Relaxed surfaces of GaMn2Pt5 (Cmmm)

Miller indices refer to the conventional cell with roughly a = 8.0 Å, b = 7.5 Å, c = 4.0 Å. A slab's termination, or an adsorbate's site, needn't be the most stable one. Unless it was free, the lattice is the bulk crystal's, which may come from another functional.

A (100) slab (3 Ga, 6 Mn and 15 Pt atoms, net moment 28.3 μB), relaxed in r2SCAN with the first 8 atoms held:
24
Lattice="3.9792 0 0 0 7.3577 0 0 0 24.6361" pbc="T T F"
Ga 0 0 11.205
Pt 1.99 1.627 11.205
Pt 0 3.679 11.205
Pt 1.99 5.73 11.205
Mn 1.99 3.679 13.044
Pt 0 1.839 13.238
Pt 0 5.518 13.238
Mn 1.99 0 13.431
Ga 0 3.679 7.02
Pt 0 0 7.185
Pt 1.99 2.108 7.252
Pt 1.99 5.25 7.252
Mn 1.99 0 8.908
Pt 0 1.817 9.193
Pt 0 5.541 9.193
Mn 1.99 3.679 9.375
Pt 1.99 2.035 15.233
Ga 0 3.679 15.195
Pt 1.99 5.323 15.233
Pt 0 0 15.345
Mn 1.99 0 17.166
Pt 0 2.03 17.171
Pt 0 5.328 17.171
Mn 1.99 3.679 17.635
